Relaxed surfaces of PdCd15Te15 (Pmn21)

Miller indices refer to the conventional cell with roughly a = 13.9 Å, b = 23.2 Å, c = 6.6 Å. A slab's termination, or an adsorbate's site, needn't be the most stable one. Unless it was free, the lattice is the bulk crystal's, which may come from another functional.

A (010) slab (30 Cd, 2 Pd and 30 Te atoms), relaxed in r2SCAN:
62
Lattice="6.5741 0 0 0 13.9122 0 0 0 35.3604" pbc="T T F"
Te 3.271 0 6.925
Te 3.202 4.671 7.013
Te 3.202 9.241 7.013
Cd 4.554 2.428 7.8
Cd 4.554 11.484 7.8
Cd 4.534 6.956 7.868
Pd 5.485 0 8.478
Cd 1.781 0 9.298
Cd 1.756 4.64 9.429
Cd 1.756 9.272 9.429
Te 0.087 6.956 9.644
Te 0.108 2.311 9.706
Te 0.108 11.601 9.706
Te 3.288 0 11.793
Te 3.33 4.635 11.837
Te 3.33 9.277 11.837
Cd 4.952 2.29 11.98
Cd 4.975 6.956 11.965
Cd 4.952 11.622 11.98
Cd 1.697 0 14.14
Cd 1.693 4.633 14.16
Te 0.057 6.956 14.247
Cd 1.693 9.279 14.16
Te 0.05 2.317 14.255
Te 0.05 11.596 14.255
Te 3.328 0 16.486
Te 3.334 4.637 16.489
Te 3.334 9.275 16.489
Cd 4.971 2.315 16.567
Cd 4.972 6.956 16.563
Cd 4.971 11.597 16.567
Cd 1.685 0 18.798
Cd 1.684 4.641 18.794
Cd 1.684 9.271 18.794
Te 0.047 2.319 18.871
Te 0.04 6.956 18.874
Te 0.047 11.593 18.871
Te 3.345 0 21.114
Te 3.337 4.639 21.106
Te 3.337 9.273 21.106
Cd 4.98 2.323 21.201
Cd 4.985 6.956 21.22
Cd 4.98 11.589 21.201
Cd 1.688 0 23.396
Cd 1.665 4.666 23.381
Cd 1.665 9.246 23.381
Te 0.043 2.321 23.523
Te 0.043 11.591 23.523
Te 0.001 6.956 23.567
Te 3.374 0 25.716
Te 3.395 4.645 25.654
Te 3.395 9.267 25.654
Cd 5.043 2.316 25.931
Cd 5.043 11.596 25.931
Cd 5.068 6.956 26.063
Pd 2.198 6.956 26.883
Cd 1.247 0 27.492
Cd 1.267 4.528 27.561
Cd 1.267 9.384 27.561
Te 6.489 2.285 28.347
Te 6.489 11.627 28.347
Te 6.558 6.956 28.435

A (010) slab (30 Cd, 2 Pd and 30 Te atoms), relaxed in r2SCAN:
62
Lattice="6.5741 0 0 0 13.9122 0 0 0 35.3862" pbc="T T F"
Te 6.472 2.317 6.997
Te 6.469 6.956 6.99
Te 6.472 11.595 6.997
Cd 1.191 0 7.815
Cd 1.195 4.639 7.797
Cd 1.195 9.273 7.797
Cd 4.994 2.318 9.389
Cd 4.997 6.956 9.387
Cd 4.994 11.594 9.389
Te 3.345 0 9.578
Te 3.342 4.637 9.565
Te 3.342 9.275 9.565
Te 0.027 2.301 11.785
Te 0.016 6.956 11.788
Te 0.027 11.611 11.785
Cd 1.708 0 11.91
Cd 1.66 4.632 11.873
Cd 1.66 9.28 11.873
Te 3.332 4.563 14.137
Cd 4.988 6.956 14.109
Te 3.332 9.349 14.137
Te 3.368 0 14.211
Cd 5.071 2.283 14.168
Cd 5.071 11.629 14.168
Pd 2.434 6.956 15.182
Cd 1.701 0 16.51
Te 0.095 2.344 16.503
Te 6.56 6.956 16.482
Te 0.095 11.568 16.503
Cd 1.741 4.651 16.566
Cd 1.741 9.261 16.566
Cd 5.028 2.305 18.82
Cd 5.028 11.607 18.82
Te 3.273 0 18.904
Te 3.382 4.612 18.884
Cd 4.989 6.956 18.876
Te 3.382 9.3 18.884
Pd 5.721 0 20.204
Te 0.045 2.393 21.249
Cd 1.784 4.673 21.218
Te 0.081 6.956 21.175
Cd 1.784 9.239 21.218
Te 0.045 11.519 21.249
Cd 1.701 0 21.277
Cd 4.947 2.324 23.513
Cd 4.995 6.956 23.476
Cd 4.947 11.588 23.513
Te 3.303 0 23.598
Te 3.315 4.655 23.601
Te 3.315 9.257 23.601
Te 0.055 2.319 25.822
Te 0.058 6.956 25.808
Te 0.055 11.594 25.822
Cd 1.71 0 25.999
Cd 1.707 4.638 25.997
Cd 1.707 9.274 25.997
Cd 4.482 2.317 27.589
Cd 4.478 6.956 27.571
Cd 4.482 11.595 27.589
Te 3.182 0 28.396
Te 3.185 4.639 28.389
Te 3.185 9.273 28.389

A (121) slab (60 Cd, 4 Pd and 60 Te atoms), relaxed in r2SCAN with the first 48 atoms held:
124
Lattice="15.3872 0 0 5.6175 26.1567 0 0 0 24.6942" pbc="T T F"
Te 13.991 12.127 10.347
Te 9.089 25.229 10.399
Cd 15.384 6.888 10.451
Cd 10.468 19.927 10.5
Te 14.684 4.15 10.725
Te 9.851 17.095 10.697
Cd 11.196 11.91 10.788
Cd 6.296 24.952 10.877
Te 10.489 9.172 11.063
Te 5.558 22.233 11.104
Cd 11.886 3.91 11.155
Cd 6.987 16.926 11.157
Te 11.183 1.17 11.427
Te 6.298 14.197 11.401
Cd 7.69 8.93 11.493
Cd 18.161 21.992 11.554
Te 6.99 6.194 11.769
Cd 3.499 13.954 11.819
Te 17.487 19.24 11.824
Pd 15.787 23.391 11.827
Cd 8.384 0.975 11.87
Te 2.796 11.216 12.106
Cd 4.193 5.98 12.21
Cd 14.683 18.991 12.205
Te 13.237 24.42 12.15
Te 3.488 3.239 12.485
Te 13.974 16.261 12.496
Cd 15.385 11.01 12.552
Cd 10.435 24.063 12.62
Te 14.684 8.271 12.829
Cd 0.693 3.009 12.919
Te 9.793 21.324 12.887
Cd 11.181 16.037 13.002
Te 15.386 0.267 13.206
Te 10.501 13.287 13.176
Cd 11.886 8.04 13.261
Cd 6.989 21.162 13.312
Te 11.183 5.302 13.535
Te 6.314 18.379 13.496
Cd 12.587 0.073 13.639
Cd 7.702 13.051 13.588
Te 6.99 10.316 13.871
Cd 8.386 5.086 13.982
Cd 18.861 18.124 14.033
Te 17.544 23.495 13.963
Te 18.122 15.318 14.179
Te 7.681 2.349 14.254
Cd 4.192 10.109 14.318
Te 6.341 6.013 6.954
Te 16.802 19.266 7.074
Te 17.585 10.651 7.411
Te 12.588 23.681 7.475
Te 13.427 15.805 7.705
Te 2.876 2.769 7.753
Te 8.931 20.907 7.859
Cd 4.047 5.292 8.142
Te 14.097 7.746 8.075
Cd 14.527 18.326 8.135
Te 9.933 12.805 8.426
Cd 17.561 13.096 8.387
Te 20.421 25.938 8.54
Cd 12.631 26.092 8.547
Cd 15.081 10.24 8.594
Cd 10.088 23.234 8.691
Te 10.587 4.865 8.845
Cd 10.962 15.331 8.847
Te 5.662 17.877 8.753
Cd 15.815 2.324 8.935
Cd 7.836 5.378 9.102
Te 6.453 9.874 9.13
Cd 6.42 20.545 9.111
Cd 11.623 7.372 9.238
Cd 18.306 18.42 9.151
Te 16.854 22.984 9.212
Pd 8.391 18.751 9.339
Cd 7.448 12.395 9.583
Cd 17.933 25.469 9.653
Te 7.021 2.293 9.757
Cd 3.732 9.772 9.756
Te 17.515 15.361 9.753
Cd 14.058 22.78 9.765
Cd 4.194 1.886 10.045
Te 2.803 7.061 10.015
Cd 14.688 14.931 10.047
Te 13.228 20.073 10.052
Cd 14.667 23.198 14.384
Te 3.386 7.327 14.578
Cd 4.875 2.127 14.704
Te 14.574 20.347 14.726
Cd 12.049 11.633 14.819
Cd 15.264 15.258 14.823
Cd 7.12 24.769 14.851
Te 14.742 12.415 14.985
Pd 5.223 15.754 15.02
Te 9.824 25.498 15.039
Te 15.126 4.528 15.157
Cd 12.403 3.568 15.269
Cd 15.882 7.409 15.252
Cd 7.723 16.765 15.274
Cd 10.401 20.147 15.316
Cd 8.673 8.779 15.445
Te 10.441 17.304 15.438
Cd 19.189 21.814 15.437
Cd 9.233 0.672 15.832
Te 11.374 9.186 15.825
Te 6.505 22.328 15.863
Cd 4.261 13.539 15.972
Cd 5.247 5.971 16.105
Te 7.123 14.201 16.149
Te 11.964 1.101 16.249
Cd 1.996 3.97 16.434
Cd 16.265 18.763 16.366
Pd 12.725 21.031 16.405
Te 7.926 6.325 16.507
Cd 12.867 18.411 16.572
Te 18.889 19.337 16.62
Cd 11.413 23.734 16.586
Cd 16.248 10.645 16.664
Te 3.601 11.117 16.907
Te 14.107 24.382 16.878
Te 4.461 3.46 17.221
Te 14.807 16.59 17.285
Te 15.265 8.362 17.697
Te 10.565 21.414 17.816
